Relaxed structures from a DFT study of an O vacancy near the interface of nitrided SiO2 on the polar faces of 4H-SiC

They can include metastable forms and reference structures, such as a clean host or a free molecule. Learned potentials proposed many of the starting structures, and made any amorphous part.

A reaction's end (C83H5N13O62Si122), relaxed in r2SCAN:
285
Lattice="11.0972 0 0 -0.4268 11.089 0 -0.4669 -0.38 26.8402" pbc="T T T"
C 7.987 0.697 0.541
C 2.028 2.054 0.717
C 3.287 7.285 0.701
C 0.208 7.944 0.695
C 10.129 2.937 0.8
C 6.341 6.511 0.762
N 5.005 1.371 0.929
C 1.215 5.053 0.868
N 8.375 8.78 0.894
N 5.406 9.56 0.872
N 2.45 10.243 0.946
N 10.544 10.965 0.902
N 7.095 3.602 0.977
N 4.194 4.278 0.978
N 9.25 5.819 1.013
Si 9.729 1.13 1.31
Si 5.028 7.847 1.288
Si 1.994 8.545 1.341
Si 10.046 9.283 1.304
Si 7.105 10.002 1.258
Si 1.577 0.319 1.365
Si 6.682 1.896 1.354
Si 3.758 2.582 1.368
Si 0.764 3.327 1.43
Si 8.777 4.13 1.438
Si 5.842 4.771 1.442
Si 2.945 5.509 1.431
Si 8.049 7.07 1.411
Si 4.14 10.752 1.368
Si -0.158 6.244 1.473
C 9.684 1.126 3.217
C 6.711 1.848 3.247
C 4.995 7.765 3.205
C 1.993 8.49 3.237
C 10.126 9.232 3.218
C 7.13 10.022 3.19
C 1.579 0.371 3.255
C 3.714 2.584 3.265
C 0.746 3.326 3.297
C 8.832 4.08 3.305
C 5.857 4.82 3.308
C 2.883 5.556 3.3
C -0.119 6.28 3.324
C 7.981 7.049 3.286
C 4.143 10.725 3.256
Si 6.278 0.132 3.884
Si 3.288 0.861 3.897
Si 0.3 1.597 3.89
Si 8.408 2.345 3.895
Si 5.428 3.081 3.905
Si 2.454 3.821 3.919
Si 10.548 4.553 3.929
Si 7.558 5.32 3.929
Si 4.584 6.054 3.912
Si 1.591 6.778 3.915
Si 9.691 7.53 3.913
Si 6.701 8.29 3.867
Si 3.711 8.998 3.87
Si 0.723 9.731 3.88
Si 8.838 10.48 3.852
C 6.278 0.128 5.787
C 3.291 0.863 5.793
C 0.301 1.597 5.783
C 8.413 2.341 5.79
C 5.434 3.083 5.795
C 2.448 3.824 5.803
C 10.55 4.559 5.809
C 7.559 5.314 5.811
C 4.582 6.052 5.8
C 1.588 6.78 5.806
C 9.69 7.527 5.801
C 6.697 8.272 5.777
C 3.713 8.993 5.779
C 0.728 9.726 5.779
C 8.838 10.471 5.761
Si 1.582 0.361 6.404
Si 9.691 1.1 6.401
Si 6.709 1.849 6.423
Si 3.728 2.59 6.417
Si 0.736 3.324 6.416
Si 8.835 4.073 6.415
Si 5.854 4.813 6.428
Si 2.877 5.552 6.422
Si -0.128 6.293 6.42
Si 7.981 7.039 6.427
Si 4.996 7.773 6.423
Si 2.009 8.502 6.427
Si 10.119 9.248 6.418
Si 7.131 9.988 6.412
Si 4.143 10.719 6.417
C 1.585 0.355 8.286
C 9.692 1.094 8.282
C 6.709 1.851 8.314
C 3.734 2.592 8.296
C 0.736 3.325 8.299
C 8.829 4.076 8.289
C 5.851 4.809 8.319
C 2.879 5.55 8.302
C -0.133 6.295 8.299
C 7.985 7.031 8.323
C 4.996 7.766 8.316
C 2.007 8.499 8.326
C 10.121 9.249 8.313
C 7.13 9.983 8.308
C 4.141 10.715 8.314
Si -0.115 -0.116 8.944
Si 7.99 0.617 8.944
Si 4.999 1.355 8.944
Si 2.036 2.069 8.896
Si 10.093 2.827 8.882
Si 7.135 3.581 8.948
Si 1.165 5.083 8.901
Si 8.415 8.759 8.949
Si 4.147 4.316 8.955
Si 9.269 5.787 8.951
Si 6.275 6.535 8.953
Si 3.29 7.268 8.962
Si 0.293 8.009 8.959
Si 5.423 9.484 8.952
Si 2.431 10.224 8.958
C 10.086 2.823 10.734
C 7.992 0.62 10.843
C 4.994 1.354 10.838
C 2.046 2.059 10.759
C 7.142 3.584 10.845
C 1.168 5.093 10.764
C 6.279 6.533 10.85
C 8.418 8.764 10.845
C -0.108 -0.107 10.851
C 4.151 4.317 10.865
C 9.272 5.776 10.862
C 3.283 7.259 10.869
C 0.281 8.003 10.87
C 5.418 9.473 10.854
C 2.424 10.217 10.869
Si 0.732 3.322 11.169
Si 1.592 0.384 11.509
Si 9.709 1.135 11.46
Si 6.704 1.86 11.454
Si 3.709 2.589 11.47
Si 8.863 4.033 11.485
Si 5.87 4.81 11.491
Si 2.849 5.529 11.498
Si -0.119 6.26 11.504
Si 7.993 7.032 11.455
Si 4.99 7.741 11.5
Si 1.987 8.483 11.494
Si 10.122 9.269 11.485
Si 7.125 9.986 11.468
Si 4.14 10.715 11.466
C 0.731 3.316 12.895
C 6.669 1.864 13.311
C 8.004 7.041 13.322
C 9.735 1.154 13.357
C 3.693 2.602 13.381
C 8.895 4.005 13.437
C 5.91 4.821 13.406
C 2.83 5.493 13.438
C 4.974 7.713 13.422
C 1.972 8.472 13.38
C 10.121 9.297 13.395
C 7.117 9.997 13.356
C 4.13 10.697 13.354
C 1.599 0.406 13.5
C -0.126 6.236 13.462
Si 6.243 0.144 13.945
Si 0.366 1.822 13.915
Si 2.22 3.725 13.897
Si -0.373 4.364 13.932
Si 3.689 8.972 13.933
Si 3.339 0.879 14.017
Si 5.428 3.115 13.996
Si 7.667 5.314 13.957
Si 9.683 7.573 13.969
Si 6.703 8.253 13.987
Si 8.819 10.541 13.96
Si 8.376 2.274 14.058
Si 4.558 5.955 14.06
Si 1.571 6.722 14.091
Si 0.726 9.736 14.074
C 0.77 3.288 15.212
H 6.71 8.244 15.469
O 3.643 0.975 15.644
O 7.951 5.459 15.577
O 3.502 8.944 15.56
O 8.584 10.781 15.592
N 6.302 0.416 15.675
O 4.562 5.681 15.703
N 9.513 7.789 15.682
N 5.415 3.104 15.765
N 0.752 9.435 15.826
N 1.642 6.801 15.872
Si 7.953 0.898 16.057
Si 5.071 1.46 16.298
H 0.795 3.254 16.299
Si 2.148 8.443 16.296
Si 8.982 6.348 16.452
Si 5.033 4.503 16.738
O 10.367 5.471 16.722
Si -0.61 8.796 16.705
Si 0.629 6.287 17.193
H 10.187 3.753 17.505
O 7.873 0.997 17.656
O 9.751 2.923 17.726
O 6.131 5.189 17.728
O 0.036 7.707 17.738
O 3.923 3.942 17.823
O 8.231 6.799 17.777
O 2.603 8.408 17.825
O 9.78 9.722 17.824
O 4.908 1.522 17.916
H 10.426 2.362 18.127
Si 6.868 6.38 18.533
O 1.161 5.673 18.62
Si 3.995 2.601 18.743
O 5.942 7.706 18.66
O 0.27 0.71 18.822
O 2.503 2.009 18.928
Si 7.593 0.479 19.152
O 6.034 10.39 19.222
Si 9.987 10.524 19.202
O 2.035 10.431 19.325
Si 2.47 8.873 19.351
Si 1.725 0.762 19.551
O 8.973 -0.137 19.698
Si 5.543 8.901 19.687
O 7.423 5.863 19.953
Si 0.68 6.4 20.036
O 3.954 8.847 19.976
O 7.358 1.787 20.074
O 10.139 6.241 20.115
O 1.434 7.862 20.101
O 4.586 2.815 20.221
O -0.423 9.873 20.556
Si 8.8 5.538 20.745
O 8.916 3.912 20.836
O 6.244 8.513 21.083
O 1.442 0.886 21.153
Si 7.891 2.735 21.287
O 1.187 5.67 21.396
Si 5.117 2.637 21.733
Si 0.202 10.72 21.822
O 6.529 3.421 21.867
O 5.448 1.099 22.147
O 7.661 10.416 22.117
O 8.585 6.124 22.227
O 8.606 1.853 22.45
Si 6.634 9.229 22.46
O 10.54 0.137 22.77
O 3.982 3.131 22.756
O 1.242 9.926 22.782
Si 8.969 0.363 22.973
Si 1.291 5.788 23.001
O 5.351 9.839 23.225
O 2.353 6.921 23.445
O 7.331 8.16 23.405
Si 5.287 0.254 23.519
O 1.825 4.375 23.548
Si 7.729 6.612 23.485
O 6.396 5.708 23.669
O -0.098 6.137 23.739
O 3.722 0.221 23.837
Si 3.181 3.671 24.041
Si 2.033 10.365 24.138
O 8.604 0.03 24.535
O 4.592 7.329 24.7
O 6.127 0.883 24.778
O 4.192 4.694 24.782
Si 5.297 5.87 24.832
O 8.632 6.555 24.807
Si 2.993 7.53 24.79
O 2.566 9.065 24.911
O 1.512 0.14 25.114
O 2.651 2.54 25.07
Si 10.119 6.059 25.096
O -0.051 2.169 25.212
O 8.269 2.372 25.346
Si 7.595 0.872 25.502
O 9.971 4.476 25.46
Si 1.426 1.657 25.68
Si 9.733 2.916 25.823
O 2.524 6.713 26.121
O -0.291 7.145 26.125
O 6.13 5.863 26.211
H 0.79 4.681 26.618

A reaction's end (C83H5N13O62Si122), relaxed in r2SCAN:
285
Lattice="11.0972 0 0 -0.4268 11.089 0 -0.4669 -0.38 26.8402" pbc="T T T"
C 8.007 0.721 0.53
C 2.049 2.071 0.714
C 3.309 7.302 0.684
C 0.228 7.96 0.667
C 10.152 2.948 0.79
C 6.358 6.533 0.75
N 5.025 1.398 0.917
C 1.243 5.075 0.867
N 8.395 8.806 0.874
N 5.425 9.587 0.857
N 2.471 10.268 0.935
N 10.565 10.988 0.891
N 7.117 3.629 0.959
N 4.214 4.303 0.97
N 9.275 5.84 0.991
Si 7.123 10.029 1.242
Si 9.749 1.151 1.303
Si 6.702 1.924 1.34
Si 5.047 7.873 1.273
Si 2.015 8.569 1.315
Si 10.066 9.306 1.283
Si 1.597 0.341 1.361
Si 3.779 2.608 1.359
Si 0.787 3.348 1.421
Si 8.8 4.154 1.417
Si 5.863 4.796 1.432
Si 2.968 5.534 1.427
Si 8.071 7.095 1.389
Si 4.159 10.779 1.355
Si -0.135 6.267 1.457
C 1.596 0.402 3.247
C 9.702 1.158 3.207
C 6.729 1.883 3.233
C 5.011 7.8 3.189
C 2.01 8.522 3.216
C 10.144 9.264 3.199
C 7.148 10.056 3.174
C 4.16 10.76 3.242
C 3.731 2.617 3.254
C 0.765 3.358 3.287
C 8.851 4.113 3.286
C 5.875 4.854 3.296
C 2.903 5.59 3.291
C -0.1 6.314 3.308
C 7.999 7.083 3.265
Si 6.718 8.326 3.848
Si 8.855 10.513 3.837
Si 6.295 0.168 3.869
Si 3.305 0.897 3.887
Si 0.318 1.631 3.88
Si 8.425 2.38 3.88
Si 5.445 3.116 3.892
Si 2.472 3.856 3.908
Si 10.566 4.589 3.913
Si 7.577 5.356 3.911
Si 4.603 6.092 3.899
Si 1.61 6.815 3.899
Si 9.708 7.566 3.895
Si 3.727 9.034 3.854
Si 0.74 9.764 3.866
C 8.852 10.515 5.745
C 6.292 0.174 5.772
C 3.306 0.908 5.781
C 0.316 1.642 5.771
C 8.428 2.387 5.774
C 5.448 3.129 5.781
C 2.464 3.87 5.79
C 10.566 4.606 5.792
C 7.574 5.361 5.792
C 4.597 6.101 5.785
C 1.605 6.828 5.789
C 9.704 7.574 5.782
C 6.71 8.32 5.758
C 3.726 9.04 5.764
C 0.743 9.771 5.766
Si 1.597 0.406 6.393
Si 9.705 1.146 6.385
Si 6.723 1.896 6.406
Si 3.743 2.637 6.403
Si 0.752 3.373 6.4
Si 8.85 4.122 6.395
Si 5.868 4.862 6.41
Si 2.892 5.602 6.407
Si -0.111 6.343 6.399
Si 7.993 7.089 6.405
Si 5.01 7.823 6.408
Si 2.023 8.551 6.415
Si 10.133 9.296 6.403
Si 7.144 10.036 6.396
Si 4.157 10.766 6.404
C 1.598 0.41 8.276
C 9.704 1.15 8.266
C 6.719 1.908 8.297
C 3.745 2.649 8.282
C 0.75 3.383 8.281
C 8.842 4.137 8.267
C 5.86 4.87 8.298
C 2.891 5.61 8.287
C -0.117 6.358 8.276
C 7.993 7.096 8.298
C 5.005 7.826 8.302
C 2.02 8.559 8.316
C 10.133 9.308 8.3
C 7.14 10.042 8.293
C 4.153 10.772 8.303
Si -0.104 -0.057 8.933
Si 8.001 0.678 8.927
Si 5.008 1.412 8.93
Si 2.047 2.126 8.883
Si 10.107 2.885 8.857
Si 7.143 3.643 8.92
Si 4.157 4.375 8.938
Si 1.176 5.144 8.882
Si 9.281 5.86 8.914
Si 6.285 6.597 8.934
Si 0.306 8.072 8.947
Si 8.426 8.823 8.933
Si 5.434 9.544 8.942
Si 3.301 7.328 8.951
Si 2.445 10.283 8.953
C 2.054 2.123 10.746
C 10.097 2.892 10.707
C 1.174 5.163 10.745
C -0.099 -0.038 10.845
C 8 0.692 10.826
C 4.999 1.42 10.825
C 7.147 3.659 10.81
C 4.155 4.383 10.848
C 9.284 5.873 10.808
C 6.285 6.604 10.832
C 8.427 8.841 10.83
C 5.427 9.541 10.847
C 3.29 7.327 10.861
C 0.292 8.08 10.859
C 2.438 10.286 10.87
Si 0.741 3.39 11.148
Si 9.717 1.205 11.444
Si 6.706 1.935 11.421
Si 8.878 4.14 11.403
Si 8 7.11 11.429
Si 1.601 0.451 11.509
Si 3.713 2.656 11.458
Si 5.874 4.881 11.467
Si 2.853 5.597 11.484
Si -0.113 6.339 11.479
Si 4.996 7.81 11.494
Si 1.996 8.554 11.494
Si 10.128 9.341 11.485
Si 7.134 10.061 11.456
Si 4.156 10.783 11.472
C 0.741 3.386 12.873
C 6.681 1.958 13.28
C 8.915 4.151 13.29
C 8.003 7.128 13.297
C 7.126 10.078 13.347
C 9.728 1.241 13.357
C 3.694 2.674 13.371
C 5.908 4.897 13.382
C 2.83 5.564 13.422
C -0.122 6.322 13.436
C 4.975 7.785 13.421
C 1.978 8.549 13.383
C 10.117 9.381 13.403
C 4.163 10.777 13.371
C 1.602 0.477 13.511
Si 6.299 0.248 13.95
Si 0.363 1.905 13.911
Si 8.397 2.467 13.878
Si 2.215 3.8 13.888
Si -0.375 4.453 13.88
Si 7.668 5.398 13.904
Si 3.352 0.95 14.014
Si 5.43 3.195 13.976
Si 9.678 7.648 13.963
Si 6.706 8.332 13.971
Si 3.694 9.047 13.95
Si 8.805 10.63 13.973
Si 4.555 6.023 14.053
Si 1.571 6.791 14.081
Si 0.726 9.802 14.091
C 0.729 3.373 15.195
H 8.353 2.578 15.329
O 7.936 5.502 15.528
H 6.719 8.328 15.454
O 3.679 1.034 15.637
O 3.486 8.982 15.578
O 8.565 10.793 15.61
N 6.374 0.535 15.679
N 5.4 3.172 15.74
O 4.535 5.729 15.697
N 9.49 7.829 15.679
N 0.74 9.467 15.844
N 1.624 6.831 15.864
Si 5.102 1.537 16.282
H 0.709 3.35 16.285
Si 2.136 8.466 16.32
Si 8.953 6.377 16.437
Si 7.865 0.428 16.554
Si 4.989 4.537 16.728
O 10.319 5.489 16.7
Si -0.624 8.812 16.714
O 8.59 1.766 17.162
Si 0.59 6.277 17.166
O 6.091 5.204 17.722
O 0.02 7.704 17.727
O 3.897 3.932 17.82
O 8.17 6.821 17.758
O 4.967 1.559 17.902
O 2.592 8.414 17.855
O 9.75 9.705 17.858
O 6.963 10.737 17.877
H 8.22 2.161 17.958
O 1.135 5.637 18.579
Si 6.861 6.341 18.566
Si 3.988 2.58 18.732
O 0.286 0.63 18.866
O 2.526 1.921 18.915
O 5.941 7.638 18.884
Si 10.001 10.464 19.259
Si 7.477 0.038 19.436
Si 2.404 8.783 19.406
O 2.09 10.372 19.434
Si 1.738 0.702 19.586
O 9 -0.257 19.859
O 7.365 1.615 19.91
O 7.445 5.701 19.919
Si 0.646 6.304 20.016
O 5.881 10.175 20.012
O 10.117 6.092 20.122
O 1.306 7.797 20.086
Si 5.41 8.617 20.061
O 4.558 2.772 20.221
O 3.811 8.549 20.152
O -0.374 9.8 20.589
Si 8.791 5.377 20.749
O 8.916 3.737 20.77
O 1.438 0.853 21.19
Si 7.878 2.548 21.182
O 1.203 5.594 21.369
O 6.04 8.097 21.453
Si 5.113 2.565 21.72
O 6.559 3.294 21.768
Si 0.223 10.663 21.85
O 5.445 1.029 22.15
O 8.549 5.97 22.228
O 7.7 10.101 22.172
O 8.531 1.609 22.328
Si 6.602 9.019 22.654
O 10.532 0.022 22.797
O 4.027 3.103 22.768
O 1.278 9.887 22.806
Si 8.946 0.168 22.947
Si 1.307 5.743 22.973
O 2.358 6.885 23.419
O 5.402 9.813 23.379
O 1.84 4.333 23.531
Si 7.733 6.441 23.527
Si 5.309 0.235 23.558
O 7.344 7.999 23.621
O 6.391 5.546 23.681
O -0.082 6.108 23.708
O 3.743 0.195 23.862
Si 3.191 3.628 24.038
Si 2.065 10.326 24.16
O 8.554 -0.039 24.522
O 4.609 7.264 24.632
O 6.131 0.939 24.786
O 4.173 4.645 24.816
Si 5.293 5.804 24.828
O 8.649 6.337 24.83
Si 3.016 7.485 24.76
O 2.613 9.022 24.913
O 2.66 2.488 25.051
Si 10.178 6 25.091
O 1.546 0.084 25.15
O -0.036 2.076 25.201
O 8.327 2.351 25.301
Si 7.609 0.874 25.486
O 10.12 4.416 25.464
Si 1.447 1.612 25.683
Si 9.784 2.876 25.811
O 2.559 6.687 26.108
O -0.279 7.144 26.094
O 6.129 5.861 26.202
H 0.832 4.696 26.619

A reaction's end (C83H5N13O62Si122), relaxed in HSE06:
285
Lattice="11.0972 0 0 -0.4268 11.089 0 -0.4669 -0.38 26.8402" pbc="T T T"
C 7.991 0.696 0.556
C 2.033 2.056 0.733
C 3.288 7.288 0.711
C 0.204 7.94 0.702
C 10.13 2.936 0.822
C 6.336 6.513 0.771
C 1.214 5.054 0.889
N 8.374 8.78 0.917
N 5.406 9.56 0.897
N 10.545 10.964 0.923
N 5.008 1.37 0.954
N 7.096 3.602 0.999
N 4.195 4.278 1.002
N 9.247 5.818 1.037
N 2.451 10.242 0.968
Si 9.73 1.128 1.329
Si 5.027 7.849 1.312
Si 10.046 9.281 1.322
Si 7.105 10.002 1.279
Si 1.579 0.318 1.381
Si 6.684 1.895 1.373
Si 3.762 2.583 1.39
Si 0.766 3.326 1.448
Si 2.946 5.511 1.448
Si 8.046 7.07 1.429
Si 1.992 8.544 1.356
Si 4.14 10.751 1.391
Si 8.775 4.13 1.459
Si 5.843 4.772 1.461
Si -0.161 6.243 1.492
C 9.684 1.126 3.231
C 4.993 7.766 3.222
C 10.126 9.231 3.231
C 7.13 10.022 3.206
C 1.579 0.372 3.269
C 6.712 1.848 3.262
C 3.714 2.584 3.281
C 0.747 3.326 3.313
C 8.832 4.08 3.323
C 5.857 4.821 3.324
C 2.883 5.558 3.314
C -0.12 6.28 3.34
C 7.978 7.05 3.301
C 1.992 8.489 3.25
C 4.142 10.725 3.273
Si 6.277 0.132 3.897
Si 3.287 0.861 3.91
Si 0.3 1.597 3.902
Si 8.408 2.344 3.908
Si 5.428 3.081 3.916
Si 2.454 3.822 3.931
Si 10.548 4.552 3.941
Si 7.557 5.321 3.942
Si 4.584 6.055 3.925
Si 1.59 6.779 3.927
Si 9.689 7.53 3.925
Si 6.699 8.291 3.88
Si 3.709 8.997 3.883
Si 0.722 9.731 3.891
Si 8.838 10.479 3.864
C 6.277 0.128 5.796
C 3.29 0.863 5.801
C 0.3 1.597 5.791
C 8.413 2.34 5.799
C 5.434 3.083 5.803
C 2.447 3.824 5.812
C 10.549 4.558 5.818
C 7.558 5.315 5.82
C 4.581 6.053 5.809
C 1.587 6.78 5.814
C 9.688 7.527 5.809
C 6.696 8.273 5.786
C 3.711 8.993 5.788
C 0.727 9.726 5.787
C 8.837 10.47 5.768
Si 1.581 0.36 6.409
Si 9.69 1.099 6.405
Si 6.708 1.849 6.428
Si 3.728 2.59 6.421
Si 0.736 3.324 6.421
Si 8.834 4.073 6.419
Si 5.853 4.813 6.434
Si 2.876 5.553 6.427
Si -0.129 6.293 6.424
Si 7.98 7.039 6.433
Si 4.995 7.774 6.429
Si 2.007 8.503 6.433
Si 10.118 9.248 6.423
Si 7.13 9.989 6.418
Si 4.141 10.718 6.423
C 1.584 0.354 8.287
C 9.69 1.093 8.283
C 6.708 1.851 8.317
C 3.734 2.593 8.298
C 0.735 3.325 8.302
C 8.828 4.076 8.29
C 5.85 4.809 8.321
C 2.879 5.551 8.303
C -0.135 6.296 8.3
C 7.984 7.031 8.326
C 4.994 7.766 8.319
C 2.005 8.499 8.329
C 10.12 9.249 8.316
C 7.129 9.983 8.311
C 4.14 10.715 8.317
Si -0.116 -0.116 8.943
Si 7.988 0.617 8.943
Si 4.997 1.355 8.943
Si 2.036 2.067 8.893
Si 10.09 2.826 8.878
Si 7.134 3.581 8.947
Si 1.164 5.085 8.898
Si 8.413 8.76 8.948
Si 4.146 4.316 8.955
Si 9.267 5.787 8.95
Si 6.274 6.535 8.953
Si 3.289 7.268 8.962
Si 0.291 8.009 8.959
Si 5.422 9.484 8.952
Si 2.429 10.224 8.958
C 10.082 2.822 10.727
C -0.11 -0.107 10.847
C 7.99 0.621 10.838
C 4.992 1.354 10.833
C 2.046 2.057 10.753
C 7.14 3.584 10.841
C 1.167 5.095 10.757
C 6.277 6.533 10.846
C 8.416 8.764 10.84
C 4.15 4.318 10.861
C 9.27 5.775 10.858
C 3.281 7.258 10.866
C 0.278 8.002 10.866
C 5.415 9.472 10.85
C 2.421 10.216 10.865
Si 0.73 3.322 11.148
Si 6.701 1.861 11.444
Si 7.992 7.032 11.446
Si 1.591 0.384 11.503
Si 9.707 1.135 11.452
Si 3.708 2.589 11.463
Si 8.862 4.032 11.479
Si 5.869 4.81 11.485
Si 2.847 5.529 11.492
Si -0.121 6.26 11.498
Si 4.988 7.74 11.495
Si 1.985 8.482 11.486
Si 10.119 9.269 11.478
Si 7.122 9.987 11.46
Si 4.138 10.714 11.458
C 0.729 3.317 12.872
C 9.734 1.155 13.346
C 6.666 1.865 13.299
C 8.003 7.042 13.31
C 7.113 9.998 13.345
C 4.127 10.696 13.344
C 3.69 2.605 13.37
C 8.895 4.001 13.426
C 5.911 4.821 13.397
C 2.827 5.491 13.428
C 4.971 7.71 13.414
C 1.968 8.47 13.37
C 10.117 9.299 13.385
C 1.596 0.406 13.487
C -0.129 6.234 13.451
Si 6.24 0.147 13.931
Si 0.364 1.824 13.892
Si 2.215 3.724 13.875
Si -0.373 4.362 13.912
Si 7.669 5.314 13.943
Si 3.685 8.97 13.921
Si 8.813 10.543 13.948
Si 3.337 0.881 14.002
Si 8.373 2.272 14.042
Si 5.425 3.115 13.985
Si 9.683 7.572 13.956
Si 6.702 8.253 13.972
Si 4.556 5.951 14.05
Si 1.567 6.72 14.08
Si 0.723 9.734 14.059
C 0.768 3.287 15.179
H 6.711 8.246 15.452
O 3.495 8.938 15.545
O 3.642 0.979 15.624
O 7.961 5.461 15.559
O 8.574 10.787 15.575
N 6.297 0.422 15.657
O 4.556 5.67 15.69
N 9.515 7.79 15.668
N 5.412 3.105 15.752
N 0.749 9.432 15.804
N 1.636 6.8 15.86
Si 7.945 0.902 16.036
Si 5.067 1.463 16.28
H 0.793 3.249 16.265
Si 2.139 8.442 16.275
Si 8.987 6.349 16.436
Si 5.034 4.501 16.729
O 10.368 5.471 16.71
Si -0.606 8.795 16.688
Si 0.625 6.289 17.183
H 10.185 3.741 17.465
O 7.858 1.007 17.634
O 9.786 2.892 17.67
O 6.131 5.196 17.712
O 0.032 7.706 17.722
O 3.937 3.939 17.824
O 8.23 6.795 17.758
O 2.584 8.424 17.805
O 9.809 9.73 17.811
O 4.901 1.521 17.896
H 10.467 2.359 18.09
Si 6.873 6.379 18.52
O 1.153 5.678 18.612
Si 3.997 2.593 18.735
O 5.953 7.704 18.657
O 0.272 0.719 18.821
O 2.506 2.005 18.916
Si 7.592 0.473 19.125
O 6.032 10.387 19.194
Si 9.994 10.531 19.192
Si 2.464 8.875 19.333
O 2.033 10.432 19.331
Si 1.727 0.764 19.547
O 8.968 -0.152 19.662
Si 5.542 8.904 19.669
O 7.433 5.861 19.937
O 3.952 8.842 19.943
Si 0.677 6.404 20.03
O 7.362 1.769 20.062
O 10.14 6.232 20.118
O 1.43 7.864 20.082
O 4.579 2.787 20.218
O -0.425 9.897 20.557
Si 8.8 5.525 20.737
O 8.909 3.899 20.812
O 1.446 0.9 21.146
O 6.229 8.539 21.075
Si 7.886 2.724 21.27
O 1.184 5.693 21.398
Si 5.116 2.629 21.73
O 6.526 3.414 21.841
Si 0.202 10.743 21.82
O 7.691 10.404 22.115
O 5.452 1.101 22.166
O 8.579 6.088 22.226
O 8.593 1.85 22.442
Si 6.648 9.231 22.451
O 10.545 0.166 22.767
O 3.99 3.132 22.756
O 1.24 9.955 22.786
Si 8.972 0.369 22.972
Si 1.29 5.787 23.004
O 5.385 9.849 23.237
O 7.342 8.143 23.373
Si 5.302 0.253 23.535
O 1.835 4.371 23.523
Si 7.735 6.599 23.48
O 2.342 6.918 23.463
O 6.401 5.707 23.691
O -0.092 6.119 23.761
O 3.739 0.205 23.853
Si 3.186 3.674 24.034
Si 2.033 10.373 24.145
O 8.604 0.039 24.532
O 4.584 7.33 24.691
O 6.135 0.883 24.796
O 4.189 4.7 24.777
Si 5.291 5.877 24.84
O 8.641 6.559 24.799
Si 2.988 7.533 24.8
O 2.546 9.063 24.911
O 1.524 0.155 25.123
O 2.65 2.553 25.072
Si 10.119 6.057 25.112
O -0.042 2.183 25.238
O 8.281 2.368 25.367
Si 7.603 0.871 25.514
O 9.965 4.48 25.491
Si 1.435 1.668 25.694
Si 9.738 2.919 25.847
O 2.543 6.731 26.145
O -0.301 7.14 26.15
O 6.1 5.878 26.23
H 0.784 4.681 26.639
